Relaxed surfaces of TaZr2B6 (P6/mmm)

Miller indices refer to the conventional cell with roughly a = 3.1 Å, c = 10.4 Å. A slab's termination, or an adsorbate's site, needn't be the most stable one. Unless it was free, the lattice is the bulk crystal's, which may come from another functional.

A (10-13) slab (30 B, 5 Ta and 10 Zr atoms), relaxed in r2SCAN:
45
Lattice="3.1386 0 0 1.5693 13.2129 0 0 0 24.3831" pbc="T T F"
B 1.569 0.756 7.578
B 3.139 5.325 7.623
B 1.569 9.826 7.712
Zr 3.139 2.705 7.852
Zr 1.569 7.247 7.919
B 3.139 0.178 8.02
B 1.569 4.709 8.095
B 3.139 9.19 8.111
Ta 3.139 11.567 8.083
B 1.569 3.532 9.624
B 3.139 8.038 9.703
B 1.569 12.286 9.706
Zr 1.569 1.008 10.046
Zr 3.139 5.513 10.06
Ta 1.569 9.874 10.101
B 3.139 2.968 10.333
B 1.569 7.464 10.403
B 3.139 11.714 10.394
B 3.139 1.857 11.837
B 3.139 10.591 11.833
B 1.569 6.344 11.86
Zr 1.569 3.812 12.175
Ta 3.139 8.181 12.192
Zr 1.569 12.549 12.208
B 1.569 1.291 12.546
B 1.569 10.017 12.523
B 3.139 5.77 12.55
B 1.569 0.18 14.05
B 3.139 4.647 13.989
B 1.569 8.897 13.98
Zr 3.139 2.141 14.337
Ta 1.569 6.487 14.282
Zr 3.139 10.849 14.323
B 1.569 4.075 14.677
B 3.139 8.323 14.68
B 1.569 12.829 14.759
Ta 3.139 4.794 16.3
B 3.139 7.172 16.272
B 1.569 11.652 16.288
B 1.569 2.97 16.363
Zr 1.569 0.443 16.532
Zr 1.569 9.114 16.464
B 1.569 6.535 16.672
B 3.139 2.393 16.805
B 3.139 11.036 16.76

A (11-26) slab (54 B, 9 Ta and 18 Zr atoms), relaxed in r2SCAN:
81
Lattice="5.4361 0 0 0 14.0266 0 0 0 24.4307" pbc="T T F"
B 0.834 0.15 7.605
B 4.602 0.15 7.605
Zr 0 2.585 7.553
Zr 0 7.333 7.623
B 0.84 4.993 7.663
B 4.597 4.993 7.663
B 0.859 9.76 7.767
B 4.577 9.76 7.767
Ta 0 11.914 7.803
B 1.827 13.104 8.55
B 3.609 13.104 8.55
Zr 2.718 1.481 8.64
B 1.812 3.859 8.589
B 3.624 3.859 8.589
Zr 2.718 6.257 8.707
B 1.819 8.617 8.66
B 3.618 8.617 8.66
Ta 2.718 10.871 8.789
B 0.904 2.8 9.836
B 4.532 2.8 9.836
Zr 0 0.432 9.912
Zr 0 5.193 9.947
B 0.907 7.565 9.917
B 4.53 7.565 9.917
B 0.904 12.093 9.899
B 4.532 12.093 9.899
Ta 0 9.815 9.982
B 1.82 1.739 11.011
B 3.616 1.739 11.011
Zr 2.718 4.113 11.026
Ta 2.718 8.767 11.045
B 1.818 11.027 11.031
B 3.618 11.027 11.031
Zr 2.718 13.385 11.024
B 1.818 6.495 11.07
B 3.618 6.495 11.07
B 0.911 0.693 12.215
B 4.525 0.693 12.215
Zr 0 3.066 12.206
B 0.915 5.443 12.234
B 4.521 5.443 12.234
Ta 0 7.706 12.215
B 0.915 9.97 12.197
B 4.521 9.97 12.197
Zr 0 12.346 12.224
Zr 2.718 2.027 13.406
B 1.818 4.386 13.399
B 3.618 4.386 13.399
Ta 2.718 6.646 13.386
B 1.818 8.917 13.361
B 3.618 8.917 13.361
Zr 2.718 11.299 13.405
B 1.82 13.673 13.42
B 3.616 13.673 13.42
Ta 0 5.598 14.449
Zr 0 0.953 14.518
B 0.904 3.32 14.532
B 4.532 3.32 14.532
B 0.907 7.847 14.513
B 4.53 7.847 14.513
Zr 0 10.219 14.484
B 0.904 12.612 14.595
B 4.532 12.612 14.595
Ta 2.718 4.542 15.641
Zr 2.718 9.155 15.724
B 1.819 6.796 15.771
B 3.618 6.796 15.771
B 1.812 11.553 15.841
B 3.624 11.553 15.841
Zr 2.718 13.931 15.791
B 1.827 2.309 15.881
B 3.609 2.309 15.881
Ta 0 3.499 16.628
B 0.859 5.653 16.664
B 4.577 5.653 16.664
B 0.834 1.236 16.826
B 4.602 1.236 16.826
Zr 0 8.08 16.807
B 0.84 10.419 16.767
B 4.597 10.419 16.767
Zr 0 12.827 16.878

A (0001) slab (12 B, 2 Ta and 4 Zr atoms), relaxed in r2SCAN with the first 9 atoms held:
18
Lattice="3.1386 0 0 -1.5693 2.7181 0 0 0 34.0255" pbc="T T F"
Zr 0 0 12.547
B 1.569 0.906 14.338
B 0 1.812 14.338
Zr 0 0 16.129
B 1.569 0.906 17.897
B 0 1.812 17.897
Ta 0 0 19.536
B 1.569 0.906 21.175
B 0 1.812 21.175
B 1.569 0.906 7.535
B 0 1.812 7.535
Ta 0 0 9.147
B 1.569 0.906 10.773
B 0 1.812 10.773
Zr 0 0 22.936
B 1.569 0.906 24.741
B 0 1.812 24.741
Zr 0 0 26.439

A (10-12) slab (60 B, 10 Ta and 20 Zr atoms), relaxed in r2SCAN with the first 36 atoms held:
90
Lattice="3.1386 0 0 0 23.4641 0 0 0 27.0866" pbc="T T F"
Ta 1.569 7.954 11.514
B 0 9.826 11.471
Ta 1.569 19.686 11.514
B 0 21.558 11.471
B 0 6.081 11.558
B 0 17.813 11.558
B 1.569 1.668 12.317
Zr 0 3.675 12.344
B 1.569 13.4 12.317
Zr 0 15.407 12.344
B 1.569 5.661 12.361
B 1.569 17.393 12.361
B 0 1.248 13.12
B 0 8.987 13.077
Zr 1.569 10.973 13.093
B 0 12.98 13.12
B 0 20.719 13.077
Zr 1.569 22.705 13.093
Ta 0 6.694 13.923
B 1.569 8.567 13.88
Ta 0 18.426 13.923
B 1.569 20.299 13.88
B 1.569 4.822 13.966
B 1.569 16.554 13.966
B 0 0.408 14.726
B 0 12.141 14.726
Zr 1.569 2.416 14.753
B 0 4.402 14.769
Zr 1.569 14.148 14.753
B 0 16.134 14.769
B 1.569 7.727 15.486
Zr 0 9.714 15.502
B 1.569 11.721 15.529
B 1.569 19.459 15.486
Zr 0 21.446 15.502
B 1.569 23.453 15.529
Zr 0 17.864 7.536
B 1.569 16.036 7.592
B 1.569 3.943 7.737
B 0 3.722 8.163
B 0 15.528 8.191
Zr 1.569 1.609 8.256
B 0 11.538 8.312
Zr 1.569 13.516 8.266
B 0 23.167 8.318
B 1.569 11.048 8.838
B 1.569 22.683 8.867
B 1.569 19.092 9.121
B 1.569 7.47 9.197
Ta 0 9.267 9.231
Ta 0 20.954 9.224
B 0 2.901 9.844
B 0 6.944 9.753
Zr 1.569 5.021 9.885
B 0 14.649 9.868
B 0 18.635 9.905
Zr 1.569 16.675 9.952
Zr 0 0.491 10.703
B 1.569 2.492 10.656
B 1.569 10.265 10.689
Zr 0 12.246 10.699
B 1.569 14.227 10.666
B 1.569 21.959 10.687
Ta 1.569 5.431 16.308
B 0 7.307 16.312
Ta 1.569 17.2 16.273
B 0 19.057 16.307
B 0 3.57 16.369
B 0 15.294 16.386
Zr 0 1.15 17.135
B 1.569 3.137 17.151
B 1.569 10.825 17.24
Zr 0 12.815 17.235
B 1.569 14.871 17.187
B 1.569 22.625 17.183
Zr 1.569 8.396 17.917
B 0 10.328 17.856
Zr 1.569 20.164 17.903
B 0 22.221 17.968
B 0 18.276 18.08
B 0 6.478 18.151
Ta 0 4.152 18.6
B 1.569 5.933 18.641
Ta 0 16.006 18.587
B 1.569 17.752 18.615
B 1.569 2.358 18.945
B 1.569 14.127 18.908
B 0 13.896 19.359
Zr 1.569 0.001 19.54
B 0 1.881 19.505
